Relaxed surfaces of Ti3AsN (Cmcm)

Miller indices refer to the conventional cell with roughly a = 3.3 Å, b = 10.4 Å, c = 8.0 Å. A slab's termination, or an adsorbate's site, needn't be the most stable one. Unless it was free, the lattice is the bulk crystal's, which may come from another functional.

A (010) slab (8 As, 8 N and 24 Ti atoms), relaxed in RPBE with the first 21 atoms held:
40
Lattice="6.5618 0 0 0 7.995 0 0 0 25.1433" pbc="T T F"
As 1.635 1.999 6.229
As 4.927 1.999 6.229
As 0 5.996 6.22
Ti 1.598 4.362 7.445
Ti 4.964 4.362 7.445
Ti 1.598 7.631 7.445
Ti 4.964 7.631 7.445
Ti 0 1.999 8.287
Ti 3.281 1.999 8.251
N 3.281 4.007 8.704
N 3.281 7.986 8.704
N 0 0.014 8.754
N 0 3.984 8.754
Ti 0 5.996 9.29
Ti 3.281 5.996 9.277
Ti 1.64 0.409 10.099
Ti 4.921 0.409 10.099
Ti 1.64 3.588 10.099
Ti 4.921 3.588 10.099
As 1.64 5.996 11.322
As 4.921 5.996 11.322
As 0 1.999 11.382
As 3.281 1.999 11.379
Ti 0 4.404 12.645
Ti 3.281 4.403 12.641
Ti 0 7.589 12.645
Ti 3.281 7.59 12.641
Ti 1.63 1.999 13.398
Ti 4.932 1.999 13.398
N 1.639 0.008 14.005
N 4.923 0.008 14.005
N 1.639 3.99 14.005
N 4.923 3.99 14.005
Ti 1.643 5.996 14.464
Ti 4.919 5.996 14.464
Ti 0 0.4 15.233
Ti 3.281 0.481 15.182
Ti 3.281 3.516 15.182
Ti 0 3.597 15.233
As 0 5.996 16.468

A (010) slab (8 As, 8 N and 24 Ti atoms), relaxed in RPBE with the first 21 atoms held:
40
Lattice="6.5618 0 0 0 7.995 0 0 0 25.1433" pbc="T T F"
As 0 5.996 6.171
Ti 0 0.397 7.406
Ti 0 3.601 7.406
Ti 3.281 0.474 7.455
Ti 3.281 3.523 7.455
Ti 1.642 5.996 8.178
Ti 4.92 5.996 8.178
N 1.639 0.005 8.636
N 4.923 0.005 8.636
N 1.639 3.992 8.636
N 4.923 3.992 8.636
Ti 1.63 1.999 9.227
Ti 4.932 1.999 9.227
Ti 0 4.407 10.004
Ti 3.281 4.407 10.004
Ti 0 7.586 10.004
Ti 3.281 7.586 10.004
As 0 1.999 11.226
As 3.281 1.999 11.226
As 1.64 5.996 11.322
As 4.921 5.996 11.322
Ti 1.646 0.397 12.536
Ti 4.916 0.397 12.536
Ti 1.646 3.6 12.536
Ti 4.916 3.6 12.536
Ti 0 5.996 13.35
Ti 3.281 5.996 13.365
N 0 0.013 13.882
N 0 3.985 13.882
N 3.281 4.007 13.936
N 3.281 7.986 13.936
Ti 0 1.999 14.341
Ti 3.281 1.999 14.384
Ti 1.597 4.361 15.193
Ti 4.965 4.361 15.193
Ti 1.597 7.632 15.193
Ti 4.965 7.632 15.193
As 1.633 1.999 16.403
As 4.929 1.999 16.403
As 0 5.996 16.419

A (010) slab with H added as an adsorbate (8 As, 1 H, 8 N and 24 Ti atoms), relaxed in RPBE with the first 21 atoms held:
41
Lattice="6.5618 0 0 0 7.995 0 0 0 25.1433" pbc="T T F"
As 1.635 1.999 6.229
As 4.927 1.999 6.229
As 0 5.996 6.22
Ti 1.598 4.362 7.445
Ti 4.964 4.362 7.445
Ti 1.598 7.631 7.445
Ti 4.964 7.631 7.445
Ti 0 1.999 8.287
Ti 3.281 1.999 8.251
N 3.281 4.007 8.704
N 3.281 7.986 8.704
N 0 0.014 8.754
N 0 3.984 8.754
Ti 0 5.996 9.29
Ti 3.281 5.996 9.277
Ti 1.64 0.409 10.099
Ti 4.921 0.409 10.099
Ti 1.64 3.588 10.099
Ti 4.921 3.588 10.099
As 1.64 5.996 11.322
As 4.921 5.996 11.322
As 0 2 11.39
As 3.281 1.995 11.382
Ti 3.281 4.397 12.617
Ti 0 4.42 12.666
Ti 0 7.584 12.654
Ti 3.281 7.582 12.655
Ti 1.632 1.995 13.407
Ti 4.929 1.995 13.407
N 1.638 3.988 14.004
N 4.924 3.988 14.004
N 1.634 7.993 14.022
N 4.928 7.993 14.022
Ti 1.676 5.988 14.531
Ti 4.886 5.988 14.531
Ti 0 0.38 15.246
Ti 3.281 0.496 15.188
Ti 3.281 3.53 15.174
Ti 0 3.6 15.241
H 3.281 5.486 15.627
As 0 5.991 16.505

A (010) slab with H added as an adsorbate (8 As, 1 H, 8 N and 24 Ti atoms), relaxed in RPBE with the first 21 atoms held:
41
Lattice="6.5618 0 0 0 7.995 0 0 0 25.1433" pbc="T T F"
As 1.635 1.999 6.229
As 4.927 1.999 6.229
As 0 5.996 6.22
Ti 1.598 4.362 7.445
Ti 4.964 4.362 7.445
Ti 1.598 7.631 7.445
Ti 4.964 7.631 7.445
Ti 0 1.999 8.287
Ti 3.281 1.999 8.251
N 3.281 4.007 8.704
N 3.281 7.986 8.704
N 0 0.014 8.754
N 0 3.984 8.754
Ti 0 5.996 9.29
Ti 3.281 5.996 9.277
Ti 1.64 0.409 10.099
Ti 4.921 0.409 10.099
Ti 1.64 3.588 10.099
Ti 4.921 3.588 10.099
As 1.64 5.996 11.322
As 4.921 5.996 11.322
As 0 1.999 11.374
As 3.281 1.999 11.367
Ti 0 4.408 12.65
Ti 3.281 4.417 12.643
Ti 3.281 7.576 12.643
Ti 0 7.585 12.65
Ti 1.633 1.999 13.365
Ti 4.928 1.999 13.364
N 1.623 0.013 14.015
N 4.939 0.013 14.015
N 1.622 3.985 14.015
N 4.939 3.985 14.015
Ti 1.638 5.996 14.481
Ti 4.925 5.996 14.481
Ti 3.281 0.506 15.166
Ti 3.281 3.492 15.166
Ti 0 0.502 15.273
Ti 0 3.497 15.273
H 6.555 2.002 16.466
As 0 5.997 16.455

A (010) slab with H added as an adsorbate (8 As, 1 H, 8 N and 24 Ti atoms), relaxed in RPBE with the first 21 atoms held:
41
Lattice="6.5618 0 0 0 7.995 0 0 0 25.1433" pbc="T T F"
As 0 5.996 6.171
Ti 0 0.397 7.406
Ti 0 3.601 7.406
Ti 3.281 0.474 7.455
Ti 3.281 3.523 7.455
Ti 1.642 5.996 8.178
Ti 4.92 5.996 8.178
N 1.639 0.005 8.636
N 4.923 0.005 8.636
N 1.639 3.992 8.636
N 4.923 3.992 8.636
Ti 1.63 1.999 9.227
Ti 4.932 1.999 9.227
Ti 0 4.407 10.004
Ti 3.281 4.407 10.004
Ti 0 7.586 10.004
Ti 3.281 7.586 10.004
As 0 1.999 11.226
As 3.281 1.999 11.226
As 1.64 5.996 11.322
As 4.921 5.996 11.322
Ti 1.642 0.396 12.542
Ti 4.92 0.396 12.542
Ti 1.642 3.601 12.542
Ti 4.92 3.601 12.542
Ti 0 5.996 13.342
Ti 3.281 5.996 13.41
N 0 0.011 13.884
N 3.281 0.015 13.907
N 0 3.987 13.884
N 3.281 3.982 13.907
Ti 0 1.999 14.357
Ti 3.281 1.999 14.4
Ti 1.599 4.361 15.191
Ti 4.963 4.361 15.191
Ti 1.599 7.631 15.191
Ti 4.963 7.631 15.191
H 3.281 5.996 15.447
As 1.64 1.999 16.411
As 4.922 1.999 16.411
As 0 5.996 16.425
